Relaxed structures from a DFT study of amorphous TiB2

They can include metastable forms and reference structures, such as a clean host or a free molecule. Learned potentials proposed many of the starting structures, and made any amorphous part.

A host's cell (80 B and 40 Ti atoms), relaxed in r2SCAN with forces of up to 0.23 eV/Å left:
120
Lattice="10.2332 -0.0292 -0.0565 -0.0291 10.4383 -0.17 -0.0571 -0.1663 10.3165" pbc="T T T"
B 0.928 5.503 -0.06
Ti 5.998 6.598 0.092
B 1.418 7.088 0.196
B 5.412 8.716 0.212
B 9.712 9.398 0.232
Ti 7.473 9.315 0.302
Ti 8.523 3.2 0.439
B 6.656 4.476 0.354
B 0.716 2.443 0.461
Ti 5.567 2.463 0.494
B 3.813 1.168 0.707
B 0.346 4.17 0.727
B 3.968 5.71 0.739
B 7.484 1.033 0.768
Ti 2.8 3.538 0.798
Ti 3.527 7.939 0.955
B 5.079 4.568 1.131
B 7.889 5.459 1.058
Ti 9.421 7.023 1.239
B 2.904 0.065 1.527
Ti 9.575 1.012 1.722
B 1.543 1.402 1.808
B 5.825 8.018 1.764
Ti 1.096 9.03 1.877
B 9.214 4.636 2.003
Ti 1.906 5.837 2.022
B 9.014 9.357 2.041
B 7.274 2.011 2.08
B 7.052 6.658 2.104
Ti 5.399 0.01 2.194
B 7.684 0.1 2.333
B 4.588 3.612 2.461
Ti 6.803 4.215 2.599
B 3.252 9.553 2.71
B 8.715 2.972 2.753
Ti 0.805 3.438 2.751
B 5.63 2.29 2.925
B 4.668 8.492 2.946
Ti 4.901 6.073 3.042
Ti 3.318 1.728 3.107
B 10.155 5.548 3.116
B 0.63 7.134 3.111
B 9.575 8.277 3.214
B 3.027 4.063 3.258
B 0.993 1.389 3.556
Ti 7.316 8.519 3.599
B 7.376 6.161 3.762
Ti 2.835 7.627 3.847
B 1.955 9.747 3.949
B 9.718 2.157 3.991
B 9.072 6.66 3.954
Ti 7.457 1.686 4.216
B 0.812 8.463 4.194
B 5.203 1.284 4.293
Ti 9.781 10.285 4.269
Ti 8.823 4.33 4.57
B 3.045 5.343 4.557
B 5.008 7.871 4.584
B 6.133 -0.092 4.678
Ti 4.771 3.597 4.729
B 6.286 6.891 4.847
Ti 4.003 9.94 4.79
B 6.481 5.131 4.862
B 9.584 7.988 5.034
B 2.051 0.771 5.098
Ti 0.789 6.154 5.314
B 7.556 10.302 5.306
B 3.757 1.683 5.383
Ti 1.743 3.117 5.398
B 8.489 8.977 5.821
B 2.805 6.82 5.915
B 3.952 8.07 5.968
Ti 8.052 6.491 6.119
Ti 1.782 9.012 6.134
B 2.723 5.166 6.287
Ti 4.865 6.02 6.283
B 0.82 0.832 6.423
B -0.039 4.202 6.432
Ti 8.993 2.048 6.531
Ti 6.183 8.616 6.463
B 9.628 10.223 6.64
Ti 5.809 0.941 6.653
B 4.257 2.642 6.721
Ti 6.486 3.755 6.885
B 4.027 9.522 6.932
B 7.959 10.127 7.005
B 8.708 4.288 7.123
B 1.371 4.725 7.137
Ti 2.904 0.947 7.438
B 10.051 5.723 7.478
Ti 9.801 8.081 7.522
B 0.703 10.271 7.751
B 6.413 6.715 7.989
B 0.769 1.567 8.06
Ti 2.083 6.737 8.126
B 4.801 2.118 8.281
Ti 3.391 4.045 8.299
B 3.131 9.005 8.338
B 8.174 3.227 8.4
B 5.592 5.241 8.424
B 1.486 8.929 8.385
B 6.947 9.765 8.352
B 6.771 2.1 8.538
B 7.621 7.769 8.55
Ti 0.228 3.689 8.736
B 6.059 8.309 8.899
Ti 8.099 5.468 9.007
Ti 8.961 0.759 9.058
B 6.582 3.759 9.107
B 4.357 7.894 9.139
B 1.89 2.287 9.203
Ti 4.741 10.188 9.173
B 4.065 6.128 9.265
B -0.036 6.517 9.276
B 6.797 0.678 9.539
B 3.573 1.875 9.521
B 9.022 7.805 9.543
B 0.599 8.257 9.743
Ti 1.609 0.165 10.028
B 2.579 5.697 10.111

A host's cell (80 B and 40 Ti atoms), relaxed in r2SCAN with forces of up to 0.25 eV/Å left:
120
Lattice="10.3025 0.0799 -0.1048 0.0809 10.3618 0.114 -0.1009 0.1116 10.4723" pbc="T T T"
B 2.642 7.407 0.309
B 7.051 1.994 0.415
Ti 4.793 1.603 0.487
B 6.769 5.132 0.536
B 10.192 2.121 0.75
B 2.133 4.234 0.824
Ti 0.407 5.765 0.822
B 4.779 9.611 0.846
Ti 7.278 10.069 0.773
B 6.266 3.456 0.903
Ti 8.549 3.665 0.909
B 8.912 8.198 0.936
B 5.732 8.266 0.934
B 8.556 1.465 1.26
B 2.625 5.825 1.286
B 6.114 6.577 1.379
Ti 10.286 10.152 1.369
Ti 2.117 1.893 1.508
B 0.524 3.568 1.45
B 1.613 8.335 1.528
B 7.214 8.036 1.657
B 3.679 0.101 1.806
Ti 4.342 4.174 1.865
Ti 8.31 6.189 1.987
B 6.717 4.46 2.237
B 0.082 7.662 2.231
Ti 3.939 7.445 2.274
B 2.128 9.955 2.266
B 1.649 6.825 2.412
B 9.887 4.561 2.511
B 8.382 0.452 2.641
B 4.412 1.406 2.712
Ti 6.771 2.14 2.715
B 5.652 5.979 2.926
Ti 5.711 9.648 3.028
Ti 9.778 2.314 3.094
B 8.211 4.072 3.107
Ti 1.941 4.415 3.112
B 1.12 0.566 3.309
B 6.72 7.424 3.299
Ti 8.683 8.599 3.33
B 3.329 2.521 3.383
B 3.376 9.701 3.36
B 9.92 10.432 3.738
B 1.748 2.041 3.83
B 4.133 5.538 3.801
Ti 1.453 8.621 3.967
B 3.922 3.889 4.141
Ti 0.211 6.12 4.066
Ti 6.102 4.4 4.398
B 3.822 8.578 4.399
B 8.008 3.016 4.465
B 3.139 6.891 4.498
B 9.241 4.232 4.663
B 6.856 8.617 4.774
Ti 8.014 0.699 4.946
Ti 4.687 1.672 4.985
B 2.7 2.881 4.974
Ti 5.303 7.044 4.976
Ti 7.928 6.479 5.219
B 9.775 9.523 5.17
B 6.636 2.51 5.314
B 9.417 2.535 5.289
B 5.245 9.328 5.274
B 1.917 6.888 5.642
Ti 0.749 0.791 5.686
B 8.327 8.718 5.682
B 9.722 5.332 5.854
Ti 3.56 5.022 6.062
B 1.029 5.576 6.31
B 5.983 5.325 6.38
Ti 0.068 7.698 6.416
Ti 0.858 3.369 6.499
B 5.788 3.551 6.518
B 2.989 2.341 6.574
B 5.031 10.247 6.626
Ti 8.03 3.93 6.726
Ti 3.498 8.149 6.796
B 9.21 1.877 6.865
B 8.33 7.567 7.089
B 4.157 1.168 7.196
Ti 6.453 8.651 7.154
Ti 6.58 1.315 7.251
B 5.216 6.591 7.349
B 7.044 6.318 7.365
B 4.513 2.964 7.485
B 1.762 6.625 7.49
Ti 9.164 9.985 7.497
B 1.776 4.937 7.748
B 2.797 3.641 7.9
B 9.624 3.15 8.014
B 0.259 1.448 8.118
Ti 9.909 5.801 8.118
B 1.105 10.101 8.064
B 2.648 9.599 8.32
B 7.65 5.311 8.535
B 8.904 8.021 8.569
Ti 2.541 1.553 8.706
B 4.872 1.766 8.733
B 4.707 7.565 8.675
Ti 4.884 9.875 9.01
B 7.321 10.129 8.985
B 4.033 3.299 9.148
B 8.637 4.058 9.069
B 3.148 8.173 9.101
Ti 6.295 3.626 9.168
Ti 3.02 5.77 9.333
Ti 0.811 8.115 9.259
Ti 8.671 1.651 9.389
B 6.38 1.256 9.452
Ti 0.805 3.478 9.565
B 0.125 10.283 9.555
Ti 6.743 7.17 9.66
B 8.894 9.455 9.766
B 9.061 7.143 10.015
B 8.342 5.526 10.082
B 0.725 1.267 10.196
B 4.266 8.123 10.405
B 3.058 3.324 10.467
Ti 2.461 9.867 10.534

A host's cell (80 B and 40 Ti atoms), relaxed in r2SCAN with forces of up to 0.29 eV/Å left:
120
Lattice="10.2904 0.0658 0.2029 0.0683 9.9448 0.0168 0.2067 0.0132 10.7582" pbc="T T T"
Ti 0.106 8.557 0.435
B 9.455 2.37 0.499
Ti 4.315 1.292 0.635
Ti 7.241 2.987 0.61
Ti 1.428 1.768 0.698
B 3.205 3.45 0.656
B 0.107 3.705 0.712
B 3.646 5.195 0.711
B 8.34 9.864 0.907
B 5.514 9.261 0.972
B 6.949 5.189 1.108
B 0.346 6.295 1.082
Ti 5.364 6.944 1.069
B 6.562 0.61 1.157
B 2.612 9.666 1.225
B 9.624 0.849 1.342
Ti 8.333 6.901 1.739
B 7.077 8.941 1.686
B 9.702 4.981 1.846
B 4.072 9.06 1.819
Ti 4.992 3.946 2.001
Ti 2.395 7.441 1.99
B 5.978 1.96 2.158
B 3.054 2.625 2.199
Ti 1.64 4.571 2.208
B 1.172 9.426 2.153
B 7.955 4.551 2.4
B 3.905 5.804 2.368
B 0.237 7.81 2.466
B 0.438 0.886 2.827
Ti 9.452 2.769 2.794
B 7.179 2.918 2.827
B 1.478 2.397 2.92
B 6.733 7.936 2.957
B 4.496 2.057 3.135
Ti 2.851 0.573 3.237
Ti 8.79 9.474 3.238
B 3.001 5.761 3.746
Ti 5.898 0.28 3.759
B 0.857 6.794 3.773
Ti 4.399 7.74 3.819
B 4.512 5.078 3.915
B 8.093 7.313 3.913
B 0.649 3.606 4.049
Ti 6.483 5.896 3.964
B 7.677 3.896 4.141
Ti 9.369 5.39 4.114
B 7.695 2.038 4.169
B 9.671 7.627 4.173
Ti 2.99 3.397 4.381
B 1.45 5.254 4.42
Ti 1.113 9.009 4.448
B 9.775 1.033 4.54
B 0.974 1.828 4.471
B 2.359 7.118 4.515
B 6.781 8.193 4.587
B 4.248 1.534 4.864
B 4.241 9.758 5.149
Ti 5.771 3.378 5.444
B 7.473 9.512 5.406
B 9.286 9.707 5.536
B 7.118 1.311 5.597
B 0.271 4.435 5.564
B 7.607 4.859 5.693
Ti 8.942 2.873 5.788
B 1.146 2.983 5.79
B 2.891 7.848 5.892
B 2.955 0.821 5.998
Ti 3.801 5.726 5.979
B 1.905 4.478 6.157
Ti 0.743 6.562 6.216
Ti 8.145 7.114 6.258
Ti 5.553 8.104 6.364
B 9.149 5.064 6.48
B 6.166 5.58 6.464
Ti 0.545 1.059 6.571
B 1.869 9.13 6.567
B 10.289 8.856 6.72
B 3.65 9.218 6.702
Ti 5.236 0.874 6.921
B 7.17 2.141 7.147
Ti 3.245 3.109 7.405
Ti 8.206 9.961 7.423
B 5.17 4.606 7.547
B 2.135 5.214 7.679
Ti 0.227 3.759 7.753
B 5.687 2.938 7.917
B 8.781 2.154 8.017
B 9.336 5.844 8.002
B 0.956 9.294 7.973
Ti 7.526 4.285 8.059
Ti 2.719 7.436 8.127
B 7.379 7.997 8.113
B 4.489 8.943 8.175
B 3.721 5.328 8.368
B 6.18 9.187 8.382
Ti 2.763 0.572 8.487
B 0.669 5.904 8.466
Ti 5.611 6.611 8.723
Ti 9.751 7.902 8.761
B 7.95 6.564 8.899
B 4.697 2.004 9.061
B 1.669 2.44 9.087
B 4.984 0.275 9.218
Ti 6.947 1.449 9.3
B 1.537 8.882 9.474
Ti 10.049 0.866 9.618
B 8.932 2.938 9.591
B 5.891 3.325 9.708
B 3.229 2.618 9.826
B 0.335 3.098 9.891
Ti 2.04 4.678 9.953
B 0.718 6.606 10.049
B 3.675 6.354 10.137
Ti 7.335 8.593 10.217
Ti 9.38 5.25 10.309
B 2.161 7.401 10.326
B 7.183 6.143 10.412
Ti 3.914 8.621 10.363
B 6.014 4.782 10.654
